Relaxed structures: P-3m1 ZrTe2(0001) on I4/mcm CuAl2(101)

12 cells of ZrTe2(0001) on 7 of CuAl2(101), with [1-210] along [31-3]; the film is strained by +0.4% and −3.1% in the plane and +1.1% along its normal. The learned potential PET-MAD placed the film on the substrate, for up to three pairs of terminations. DFT then relaxed up to 6 Å on each side of the interface, with the rest of the substrate held and the rest of the film rigid, and the same atoms of each slab alone.

The interface (98 Al, 49 Cu, 48 Te and 24 Zr atoms), relaxed in r2SCAN+rVV10:
219
Lattice="7.2248 9.442 0 -13.4189 4.721 0 0 0 38.4" pbc="T T F"
Al -7.594 3.752 6.98
Al -2.728 3.752 6.98
Al 2.138 3.752 6.98
Al -6.415 8.473 6.98
Al -1.549 8.473 6.98
Al 3.317 8.473 6.98
Al -5.235 13.194 6.98
Cu -3.093 1.366 7.175
Cu -11.646 6.087 7.175
Cu -6.78 6.087 7.175
Cu -1.913 6.087 7.175
Cu 2.953 6.087 7.175
Cu -5.6 10.808 7.175
Cu -0.734 10.808 7.175
Al -5.504 1.976 7.552
Al -0.638 1.976 7.552
Al -9.191 6.697 7.552
Al -4.325 6.697 7.552
Al 0.542 6.697 7.552
Al -8.011 11.418 7.552
Al -3.145 11.418 7.552
Al -10.446 4.458 8.74
Al -5.58 4.458 8.74
Al -0.714 4.458 8.74
Al -9.266 9.18 8.74
Al -4.4 9.18 8.74
Al 0.466 9.18 8.74
Al 5.332 9.18 8.74
Cu -12.904 5.085 9.096
Cu -8.038 5.085 9.096
Cu -3.172 5.085 9.096
Cu 1.694 5.085 9.096
Cu -6.858 9.806 9.096
Cu -1.992 9.806 9.096
Cu 2.874 9.806 9.096
Al -3.165 2.562 9.454
Al 1.701 2.562 9.454
Al -6.852 7.283 9.454
Al -1.986 7.283 9.454
Al 2.881 7.283 9.454
Al -5.672 12.004 9.454
Al -0.806 12.004 9.454
Al -0.789 1.953 10.607
Al -9.341 6.674 10.607
Al -4.475 6.674 10.607
Al 0.391 6.674 10.607
Al -8.162 11.395 10.607
Al -3.296 11.395 10.607
Al 1.57 11.395 10.607
Cu -9.264 4.157 10.97
Cu -4.398 4.157 10.97
Cu 0.468 4.157 10.97
Cu -8.085 8.878 10.97
Cu -3.219 8.878 10.97
Cu 1.647 8.878 10.97
Cu 6.513 8.878 10.97
Al -11.694 4.833 11.294
Al -6.827 4.833 11.294
Al -1.961 4.833 11.294
Al 2.905 4.833 11.294
Al -5.648 9.554 11.294
Al -0.782 9.554 11.294
Al 4.084 9.554 11.294
Al -3.171 2.533 12.479
Al 1.695 2.533 12.479
Al -6.858 7.254 12.479
Al -1.992 7.254 12.479
Al 2.874 7.254 12.479
Al -5.679 11.975 12.479
Al -0.812 11.975 12.479
Cu -5.604 3.224 12.819
Cu -0.738 3.224 12.819
Cu -9.291 7.944 12.819
Cu -4.425 7.945 12.819
Cu 0.441 7.944 12.819
Cu 5.307 7.945 12.819
Cu -3.246 12.665 12.819
Al -0.658 0.696 13.159
Al -9.211 5.417 13.159
Al -4.345 5.417 13.159
Al 0.521 5.417 13.159
Al -8.031 10.138 13.159
Al -3.165 10.138 13.159
Al 1.701 10.138 13.159
Al -11.749 4.815 14.328
Al -6.863 4.818 14.313
Al -1.994 4.827 14.319
Al 2.875 4.813 14.309
Al -5.685 9.54 14.339
Al -0.831 9.547 14.343
Al 4.031 9.557 14.318
Cu -1.93 2.289 14.687
Cu -10.487 7.007 14.675
Cu -5.595 7.026 14.683
Cu -0.74 7.017 14.684
Cu 4.116 7.006 14.652
Cu -4.446 11.733 14.656
Cu 0.427 11.727 14.675
Al -4.36 2.933 15.012
Al 0.511 2.935 15.005
Al -8.039 7.66 15.005
Al -3.162 7.697 15.036
Al 1.696 7.726 15.034
Al -6.872 12.419 15.032
Al -2.008 12.388 15.021
Al -9.179 5.389 16.108
Al -4.267 5.381 16.095
Al 0.564 5.381 16.115
Al -0.67 0.695 16.21
Al -8.048 10.067 16.157
Al -3.192 10.13 16.167
Al 1.683 10.152 16.233
Cu -6.743 6.053 16.525
Cu 2.92 6.057 16.518
Cu -5.645 10.78 16.535
Cu -3.11 1.338 16.591
Cu -11.66 6.046 16.557
Cu -1.907 6.072 16.572
Cu -0.758 10.778 16.564
Al 4.068 8.284 16.805
Al -6.735 3.511 16.864
Al -1.863 3.54 16.866
Al -10.384 8.268 16.882
Al -5.569 8.27 16.938
Al -0.788 8.258 16.901
Al -4.417 12.959 16.869
Al -4.355 2.99 17.926
Al 0.518 2.978 17.884
Al -6.916 12.332 17.931
Al -8.081 7.606 17.955
Al 1.6 7.582 17.997
Al -2.018 12.387 17.953
Al -3.257 7.625 18.113
Cu -8.011 5.084 18.326
Cu -12.935 5.115 18.445
Cu -6.97 9.798 18.427
Cu -2.095 9.88 18.422
Cu -3.1 5.082 18.456
Cu 1.792 5.069 18.492
Al -5.494 5.443 18.543
Cu 2.799 9.889 18.507
Al -10.414 5.367 18.556
Al -0.609 5.461 18.608
Al 4.191 6.078 18.63
Al 5.26 9.886 18.645
Al 0.371 9.88 18.684
Al -4.482 10.273 18.664
Te -1.211 11.352 20.93
Te -0.441 1.16 20.971
Te -2.081 4.718 20.989
Te 4.299 7.47 21.03
Te 0.338 7.86 21.011
Te -7.523 8.685 20.993
Te 2.767 10.961 20.981
Te -5.088 11.789 20.99
Te 1.948 4.372 21.055
Te -6.034 5.117 21.132
Te -3.585 8.202 21.051
Te -9.97 5.535 21.171
Zr -2.382 2.43 22.808
Zr -6.354 2.781 22.822
Zr -6.965 13.055 22.836
Zr 1.579 2.165 22.909
Zr 0.074 5.641 22.884
Zr -3.86 6.027 22.931
Zr -7.841 6.499 22.917
Zr 2.429 8.745 22.868
Zr -1.493 9.156 22.878
Zr -5.425 9.542 22.868
Zr -9.37 9.953 22.896
Zr -3.039 12.639 22.871
Te -0.316 3.387 24.618
Te -4.229 3.72 24.574
Te -8.151 4.175 24.585
Te -12.118 4.565 24.597
Te 4.582 9.649 24.577
Te 0.601 10.05 24.646
Te -7.275 10.862 24.641
Te 2.153 6.523 24.655
Te -1.787 6.921 24.67
Te -5.738 7.319 24.674
Te -9.735 7.72 24.674
Te -3.347 10.443 24.655
Te -0.581 1.129 27.805
Te 1.827 4.277 27.805
Te -2.13 4.67 27.805
Te -6.086 5.063 27.805
Te -10.043 5.457 27.805
Te 4.235 7.424 27.805
Te 0.279 7.817 27.805
Te -3.678 8.211 27.805
Te -7.635 8.604 27.805
Te 2.687 10.965 27.805
Te -1.27 11.358 27.805
Te -5.227 11.751 27.805
Zr 1.526 2.043 29.596
Zr -2.43 2.437 29.596
Zr -6.387 2.83 29.596
Zr 3.935 5.19 29.596
Zr -0.022 5.584 29.596
Zr -3.979 5.977 29.596
Zr -7.936 6.371 29.596
Zr 6.343 8.338 29.596
Zr 2.386 8.731 29.596
Zr -1.571 9.125 29.596
Zr -5.527 9.518 29.596
Zr -3.119 12.665 29.596
Te -0.33 3.338 31.39
Te -4.286 3.732 31.39
Te -8.243 4.125 31.39
Te -12.2 4.519 31.39
Te 2.079 6.486 31.39
Te -1.878 6.879 31.39
Te -5.835 7.272 31.39
Te -9.792 7.666 31.39
Te 4.487 9.633 31.39
Te 0.53 10.026 31.39
Te -3.427 10.42 31.39
Te -7.383 10.813 31.39

The strained slab of P-3m1 ZrTe2(0001) alone (48 Te and 24 Zr atoms), relaxed in r2SCAN+rVV10:
72
Lattice="7.2248 9.442 0 -13.4189 4.721 0 0 0 24" pbc="T T F"
Te -0.518 1.159 6.788
Te 1.891 4.306 6.788
Te -2.066 4.699 6.788
Te -6.023 5.093 6.788
Te -9.98 5.486 6.788
Te 4.299 7.453 6.788
Te 0.342 7.847 6.788
Te -3.615 8.24 6.788
Te -7.572 8.634 6.788
Te 2.75 10.994 6.788
Te -1.206 11.388 6.788
Te -5.163 11.781 6.788
Zr -2.371 2.456 8.583
Zr -6.328 2.849 8.583
Zr 0.037 5.603 8.583
Zr -3.92 5.997 8.583
Zr -7.876 6.39 8.583
Zr -11.833 6.784 8.583
Zr 2.446 8.751 8.583
Zr -1.511 9.144 8.583
Zr -5.468 9.538 8.583
Zr -9.425 9.931 8.583
Zr -3.06 12.685 8.583
Zr -7.017 13.078 8.583
Te -0.265 3.369 10.374
Te -4.222 3.762 10.374
Te -8.179 4.155 10.374
Te -12.135 4.549 10.374
Te 2.143 6.516 10.374
Te -1.813 6.909 10.374
Te -5.77 7.303 10.374
Te -9.727 7.696 10.374
Te 4.552 9.663 10.374
Te 0.595 10.057 10.374
Te -3.362 10.45 10.374
Te -7.319 10.843 10.374
Te -0.568 1.122 13.627
Te 1.84 4.269 13.627
Te -2.117 4.663 13.627
Te -6.073 5.056 13.627
Te -10.03 5.45 13.627
Te 4.249 7.417 13.627
Te 0.292 7.81 13.627
Te -3.665 8.204 13.627
Te -7.622 8.597 13.627
Te 2.7 10.957 13.627
Te -1.257 11.351 13.627
Te -5.214 11.744 13.627
Zr 1.54 2.036 15.418
Zr -2.417 2.429 15.418
Zr -6.374 2.823 15.418
Zr 3.948 5.183 15.418
Zr -0.009 5.577 15.418
Zr -3.966 5.97 15.418
Zr -7.923 6.364 15.418
Zr 6.356 8.331 15.418
Zr 2.399 8.724 15.418
Zr -1.557 9.117 15.418
Zr -5.514 9.511 15.418
Zr -3.106 12.658 15.418
Te -0.317 3.331 17.212
Te -4.273 3.725 17.212
Te -8.23 4.118 17.212
Te -12.187 4.511 17.212
Te 2.092 6.479 17.212
Te -1.865 6.872 17.212
Te -5.822 7.265 17.212
Te -9.779 7.659 17.212
Te 4.5 9.626 17.212
Te 0.543 10.019 17.212
Te -3.414 10.413 17.212
Te -7.37 10.806 17.212
